Relaxed crystal structures

Y5SnTe4 (I4/m), relaxed in r2SCAN+rVV10:
{"group": "I4/m", "cell": {"a": 9.751, "c": 6.15}, "sites": [["Y", "2a", 0, 0, 0], ["Y", "8h", 0.2098, 0.4009, 0], ["Sn", "2b", 0, 0, 0.5], ["Te", "8h", 0.0967, 0.697, 0]]}
